Relaxed structures: Cu2ZnCdGa2S6

Biaxial strain was applied to Cu2ZnCdGa2S6 in the (001) plane. Positive strain is tensile. Indices refer to the conventional cell of the ordered crystal (P1). The atoms and the rest of the lattice relaxed, so that the only stress is the imposed one.

Cu2ZnCdGa2S6 (P1), relaxed in r2SCAN+D3(BJ):
12
Lattice="-6.5877 -0.0012 -0.0083 -3.2744 5.7173 0.0063 -1.1454 -1.9508 -6.2092" pbc="T T T"
Cu -1.147 -1.915 -6.105
Ga -4.462 0.085 -6.06
Cu -7.758 1.952 -6.116
S -2.265 0.013 -5.592
S -5.57 1.951 -5.435
S -8.824 3.848 -5.39
Zn -5.56 1.942 -3.154
Cd -2.176 0.014 -3.126
Ga -8.744 3.913 -3.099
S -6.441 0.026 -2.205
S -3.375 2.102 -2.236
S -6.672 3.742 -2.217

Cu2ZnCdGa2S6 (P1), -2.4% biaxial strain in the (001) plane, relaxed in HSE06:
12
Lattice="-6.5043 -0.0053 -0.0138 -3.2294 5.646 0.0139 -1.1377 -1.9401 -6.381" pbc="T T T"
Cu -7.634 -1.918 -6.334
Cu -7.659 1.923 -6.329
Ga -4.413 0.06 -6.222
S -2.241 0.003 -5.726
S -5.495 1.903 -5.549
S -8.71 3.794 -5.475
Cd -2.166 0.018 -3.268
Zn -5.48 1.906 -3.255
Ga -8.642 3.851 -3.174
S -6.386 0.016 -2.273
S -3.327 2.059 -2.252
S -6.583 3.699 -2.279

Cu2ZnCdGa2S6 (P1), -2.4% biaxial strain in the (001) plane, relaxed in PBEsol:
12
Lattice="-6.4157 0 0.0006 -3.1899 5.5686 -0.0015 -1.1067 -1.8864 -6.3154" pbc="T T T"
Cu -7.512 -1.863 -6.26
Cu -7.538 1.927 -6.269
Ga -4.342 0.085 -6.162
S -2.158 0.027 -5.687
S -5.426 1.936 -5.497
S -8.599 3.734 -5.45
Cd -2.131 0.026 -3.246
Zn -5.41 1.897 -3.222
Ga -8.52 3.818 -3.148
S -6.299 0.048 -2.204
S -3.29 2.033 -2.238
S -6.475 3.665 -2.218

Cu2ZnCdGa2S6 (P1), -2.4% biaxial strain in the (001) plane, relaxed in r2SCAN:
12
Lattice="-6.4635 -0.0022 -0.0089 -3.2118 5.6095 0.0039 -1.1249 -1.9126 -6.3496" pbc="T T T"
Cu -1.117 -1.889 -6.288
Cu -7.606 1.93 -6.302
Ga -4.387 0.074 -6.198
S -2.207 0.016 -5.719
S -5.468 1.921 -5.525
S -8.664 3.766 -5.466
Cd -2.143 0.023 -3.263
Zn -5.45 1.904 -3.239
Ga -8.585 3.836 -3.162
S -6.534 3.682 -2.25
S -6.337 0.032 -2.236
S -3.314 2.05 -2.248

Cu2ZnCdGa2S6 (P1), -2.4% biaxial strain in the (001) plane, relaxed in r2SCAN+D3(BJ):
12
Lattice="-6.4295 -0.0013 -0.0102 -3.1957 5.5803 0.0051 -1.1201 -1.9045 -6.3204" pbc="T T T"
Cu -1.112 -1.884 -6.258
Cu -7.569 1.92 -6.278
Ga -4.368 0.068 -6.171
S -2.195 0.012 -5.695
S -5.445 1.909 -5.498
S -8.623 3.74 -5.44
Cd -2.129 0.028 -3.251
Zn -5.42 1.895 -3.225
Ga -8.539 3.817 -3.148
S -6.304 0.034 -2.221
S -3.299 2.039 -2.235
S -6.496 3.666 -2.239

Cu2ZnCdGa2S6 (P1), -1.2% biaxial strain in the (001) plane, relaxed in HSE06:
12
Lattice="-6.5843 -0.0053 -0.0129 -3.2691 5.7154 0.0141 -1.1505 -1.963 -6.3272" pbc="T T T"
Cu -7.754 1.941 -6.25
Cu -1.149 -1.929 -6.244
Ga -4.462 0.069 -6.171
S -2.279 0.005 -5.678
S -5.558 1.922 -5.517
S -8.811 3.852 -5.451
Cd -2.188 0.011 -3.21
Zn -5.551 1.929 -3.219
Ga -8.744 3.901 -3.151
S -6.456 0.011 -2.264
S -3.364 2.09 -2.253
S -6.67 3.739 -2.269

Cu2ZnCdGa2S6 (P1), -1.2% biaxial strain in the (001) plane, relaxed in PBEsol:
12
Lattice="-6.4946 0 0.0004 -3.2292 5.637 -0.0006 -1.1207 -1.9109 -6.2582" pbc="T T T"
Cu -1.114 -1.881 -6.18
Cu -7.633 1.942 -6.186
Ga -4.391 0.091 -6.105
S -2.193 0.025 -5.636
S -5.491 1.956 -5.464
S -8.701 3.785 -5.425
Cd -2.154 0.02 -3.185
Zn -5.48 1.92 -3.185
Ga -8.622 3.866 -3.123
S -6.369 0.043 -2.194
S -3.329 2.064 -2.239
S -6.563 3.703 -2.207

Cu2ZnCdGa2S6 (P1), -1.2% biaxial strain in the (001) plane, relaxed in r2SCAN:
12
Lattice="-6.543 -0.0022 -0.0083 -3.2513 5.6784 0.0052 -1.1381 -1.937 -6.2943" pbc="T T T"
Cu -1.134 -1.906 -6.211
Cu -7.701 1.944 -6.22
Ga -4.434 0.081 -6.144
S -2.242 0.014 -5.667
S -5.531 1.94 -5.493
S -8.765 3.818 -5.442
Cd -2.167 0.017 -3.2
Zn -5.521 1.928 -3.204
Ga -8.688 3.885 -3.139
S -6.407 0.028 -2.227
S -3.353 2.083 -2.249
S -6.623 3.72 -2.239

Cu2ZnCdGa2S6 (P1), -1.2% biaxial strain in the (001) plane, relaxed in r2SCAN+D3(BJ):
12
Lattice="-6.5085 -0.0013 -0.0091 -3.235 5.6489 0.0054 -1.1327 -1.9273 -6.263" pbc="T T T"
Cu -1.129 -1.898 -6.178
Cu -7.664 1.936 -6.192
Ga -4.414 0.078 -6.115
S -2.23 0.012 -5.641
S -5.508 1.93 -5.467
S -8.723 3.796 -5.416
Cd -2.152 0.02 -3.185
Zn -5.491 1.919 -3.189
Ga -8.641 3.865 -3.124
S -6.371 0.03 -2.212
S -3.337 2.072 -2.237
S -6.585 3.702 -2.226

Cu2ZnCdGa2S6 (P1), +1.2% biaxial strain in the (001) plane, relaxed in HSE06:
12
Lattice="-6.7442 -0.0055 -0.0115 -3.3485 5.8543 0.0155 -1.1764 -2.01 -6.229" pbc="T T T"
Cu -1.186 -1.966 -6.115
Ga -4.56 0.082 -6.072
Cu -7.941 1.976 -6.118
S -2.351 0.007 -5.591
S -5.681 1.959 -5.454
S -9.013 3.963 -5.4
Cd -2.237 0 -3.11
Zn -5.694 1.975 -3.15
Ga -8.951 4 -3.101
S -6.845 3.824 -2.252
S -6.604 0.001 -2.249
S -3.437 2.151 -2.248

Cu2ZnCdGa2S6 (P1), +1.2% biaxial strain in the (001) plane, relaxed in PBEsol:
12
Lattice="-6.6524 0 -0.0003 -3.3076 5.774 0.0004 -1.1486 -1.9588 -6.1536" pbc="T T T"
Cu -1.151 -1.918 -6.041
Ga -4.49 0.101 -5.997
Cu -7.821 1.979 -6.045
S -2.261 0.026 -5.548
S -5.62 1.996 -5.4
S -8.908 3.886 -5.371
Cd -2.2 0.01 -3.081
Zn -5.62 1.967 -3.114
Ga -8.829 3.959 -3.071
S -6.514 0.035 -2.179
S -3.405 2.12 -2.235
S -6.735 3.786 -2.19

Cu2ZnCdGa2S6 (P1), +1.2% biaxial strain in the (001) plane, relaxed in r2SCAN:
12
Lattice="-6.7019 -0.0023 -0.0069 -3.3303 5.8164 0.0069 -1.1639 -1.9845 -6.1929" pbc="T T T"
Cu -1.17 -1.941 -6.077
Cu -7.889 1.979 -6.084
Ga -4.531 0.093 -6.04
S -2.311 0.015 -5.576
S -5.658 1.98 -5.43
S -8.968 3.925 -5.389
Cd -2.213 0.006 -3.092
Zn -5.661 1.974 -3.135
Ga -8.894 3.98 -3.089
S -6.55 0.019 -2.212
S -3.428 2.142 -2.244
S -6.797 3.801 -2.222

Cu2ZnCdGa2S6 (P1), +1.2% biaxial strain in the (001) plane, relaxed in r2SCAN+D3(BJ):
12
Lattice="-6.6666 -0.0014 -0.0075 -3.3135 5.7861 0.0072 -1.1581 -1.9745 -6.158" pbc="T T T"
Cu -1.164 -1.933 -6.039
Ga -4.51 0.091 -6.007
Cu -7.85 1.97 -6.048
S -2.298 0.013 -5.546
S -5.633 1.971 -5.403
S -8.925 3.901 -5.363
Cd -2.199 0.009 -3.072
Zn -5.63 1.966 -3.119
Ga -8.847 3.96 -3.073
S -6.513 0.022 -2.197
S -3.412 2.131 -2.233
S -6.758 3.782 -2.208

Cu2ZnCdGa2S6 (P1), +2.4% biaxial strain in the (001) plane, relaxed in HSE06:
12
Lattice="-6.8242 -0.0055 -0.0114 -3.3882 5.9237 0.0157 -1.1901 -2.0333 -6.184" pbc="T T T"
Cu -1.208 -1.985 -6.061
Cu -8.033 1.995 -6.065
Ga -4.61 0.088 -6.026
S -2.388 0.009 -5.552
S -5.743 1.977 -5.422
S -9.114 4.021 -5.374
Cd -2.262 -0.006 -3.066
Zn -5.766 1.997 -3.117
Ga -9.055 4.049 -3.076
S -6.68 -0.003 -2.242
S -3.474 2.181 -2.243
S -6.931 3.867 -2.245

Cu2ZnCdGa2S6 (P1), +2.4% biaxial strain in the (001) plane, relaxed in PBEsol:
12
Lattice="-6.7312 0 0.0001 -3.3468 5.8424 0.0007 -1.162 -1.9823 -6.1055" pbc="T T T"
Cu -1.169 -1.937 -5.981
Cu -7.914 2 -5.985
Ga -4.539 0.106 -5.947
S -2.293 0.027 -5.508
S -5.683 2.017 -5.368
S -9.011 3.937 -5.343
Zn -5.69 1.991 -3.08
Cd -2.223 0.005 -3.036
Ga -8.933 4.005 -3.043
S -6.588 0.031 -2.172
S -3.443 2.146 -2.231
S -6.819 3.83 -2.182

Cu2ZnCdGa2S6 (P1), +2.4% biaxial strain in the (001) plane, relaxed in r2SCAN:
12
Lattice="-6.7814 -0.0023 -0.0062 -3.3698 5.8853 0.0078 -1.177 -2.0082 -6.146" pbc="T T T"
Cu -1.19 -1.961 -6.021
Ga -4.58 0.099 -5.99
Cu -7.981 1.999 -6.026
S -2.346 0.016 -5.534
S -5.721 1.999 -5.398
S -9.07 3.978 -5.361
Zn -5.732 1.997 -3.102
Ga -8.998 4.028 -3.062
Cd -2.236 0 -3.044
S -6.623 0.015 -2.205
S -3.465 2.171 -2.239
S -6.882 3.844 -2.214

Cu2ZnCdGa2S6 (P1), +2.4% biaxial strain in the (001) plane, relaxed in r2SCAN+D3(BJ):
12
Lattice="-6.7457 -0.0014 -0.0066 -3.3528 5.8547 0.0078 -1.171 -1.9978 -6.1094" pbc="T T T"
Cu -1.183 -1.95 -5.98
Ga -4.559 0.097 -5.955
Cu -7.942 1.991 -5.987
S -2.332 0.015 -5.503
S -5.695 1.992 -5.371
S -9.026 3.955 -5.335
Zn -5.7 1.988 -3.084
Cd -2.222 0.003 -3.022
Ga -8.95 4.006 -3.046
S -6.586 0.017 -2.19
S -3.449 2.159 -2.229
S -6.844 3.824 -2.199

Cu2ZnCdGa2S6 (P1), +2.4% biaxial strain in the (001) plane, other dimensions held, relaxed in HSE06:
12
Lattice="-6.8242 -0.0055 -0.0124 -3.3882 5.9237 0.0152 -1.191 -2.0336 -6.2778" pbc="T T T"
Cu -1.206 -1.988 -6.169
Cu -8.032 1.992 -6.17
Ga -4.611 0.087 -6.116
S -2.387 0.009 -5.63
S -5.741 1.976 -5.493
S -9.113 4.02 -5.438
Zn -5.764 1.996 -3.173
Cd -2.268 -0.003 -3.133
Ga -9.057 4.051 -3.124
S -6.686 -0.002 -2.277
S -3.474 2.181 -2.263
S -6.931 3.87 -2.279

Cu2ZnCdGa2S6 (P1), +2.4% biaxial strain in the (001) plane, other dimensions held, relaxed in PBEsol:
12
Lattice="-6.7312 0 0 -3.3468 5.8424 -0.0001 -1.1619 -1.9813 -6.2045" pbc="T T T"
Cu -1.165 -1.938 -6.095
Cu -7.911 1.999 -6.097
Ga -4.539 0.106 -6.046
S -2.29 0.028 -5.59
S -5.681 2.017 -5.443
S -9.01 3.936 -5.413
Cd -2.228 0.006 -3.105
Zn -5.69 1.99 -3.138
Ga -8.935 4.008 -3.094
S -3.442 2.147 -2.253
S -6.593 0.033 -2.203
S -6.819 3.832 -2.213

Cu2ZnCdGa2S6 (P1), +2.4% biaxial strain in the (001) plane, other dimensions held, relaxed in r2SCAN:
12
Lattice="-6.7814 -0.0023 -0.0077 -3.3698 5.8853 0.0063 -1.1784 -2.0076 -6.243" pbc="T T T"
Cu -1.188 -1.963 -6.131
Ga -4.581 0.099 -6.087
Cu -7.98 1.998 -6.136
S -2.345 0.017 -5.617
S -5.719 1.999 -5.472
S -9.07 3.978 -5.43
Zn -5.732 1.996 -3.159
Cd -2.243 0.003 -3.116
Ga -9 4.03 -3.113
S -3.465 2.171 -2.261
S -6.63 0.016 -2.238
S -6.882 3.847 -2.248

Cu2ZnCdGa2S6 (P1), +2.4% biaxial strain in the (001) plane, other dimensions held, relaxed in r2SCAN+D3(BJ):
12
Lattice="-6.7457 -0.0014 -0.0085 -3.3528 5.8547 0.0063 -1.1726 -1.9972 -6.2091" pbc="T T T"
Cu -1.181 -1.953 -6.094
Ga -4.56 0.096 -6.055
Cu -7.941 1.99 -6.101
S -2.331 0.016 -5.589
S -5.693 1.991 -5.445
S -9.026 3.954 -5.405
Cd -2.229 0.005 -3.097
Zn -5.701 1.988 -3.143
Ga -8.953 4.009 -3.098
S -3.449 2.159 -2.251
S -6.594 0.018 -2.224
S -6.845 3.828 -2.234
